Cubic Ca2MgSO6 from first principles

Ca2MgSO6 was built from Sr2MgSO6 (Fm-3m; itself a randomly generated crystal) by replacing Sr by Ca.

PBEsol: plane-wave DFT (VASP), gave the structure
HSE06@PBE: hybrid DFT (GPAW), at the PBEsol geometry
SevenNet-0: machine-learned potential, relaxed for itself
mBJ: DFT with a model potential (VASP), at the PBEsol geometry

Computing times, on virtual CPUs of a shared Intel Xeon server
Method | k-points | One run
PBEsol (VASP) | 6×6×6 | not given
mBJ (VASP) | 6×6×6 | not given
HSE06@PBE (GPAW) | 3×3×3 | 2.2 min on 2 CPUs
SevenNet-0 | n/a | under 1 s on 1 CPU
One run is the wall time to compute the 10-atom cell from scratch, at fixed geometry with those k-points, plus any analysis of its bands, orbitals and charges, which differs between methods.

A machine-learned potential finds that this structure, once disturbed, distorts and gains at least 18 meV per atom. The formation energy's elemental references include the S8 molecule.

Band gap (eV): PBEsol gives 2.87, HSE06@PBE gives 4.92, mBJ gives 4.58
Formation energy (eV/atom): PBEsol gives −2.327, SevenNet-0 gives −2.120
Volume per atom (Å³): PBEsol gives 9.84, SevenNet-0 gives 10.42
Mean static permittivity: PBEsol gives 19.8
Bulk modulus (GPa): PBEsol gives 161, SevenNet-0 gives 160
Harmonic-mean electron mass (m_e): PBEsol gives 0.484, mBJ gives 0.551
Mean electronic permittivity: PBEsol gives 3.72
Shear modulus (GPa): PBEsol gives 103, SevenNet-0 gives 74
Debye temperature from elasticity (K): PBEsol gives 789, SevenNet-0 gives 682

In PBEsol the gap is direct; the valence edge is mainly O p; the conduction edge is mainly S s and O p.

At 0 K, PBEsol finds it unstable, with imaginary vibration at the zone centre (down to 154i cm⁻¹).

The crystal is cubic, Fm-3m (No. 225), with a = 7.327 Å. Its sites are O 24e (0, 0, 0.227); Mg 4b (0, 0, 1/2); S 4a (0, 0, 0); Ca 8c (1/4, 1/4, 1/4). Mg has 6 O at 2.00 Å; S has 6 O at 1.67 Å.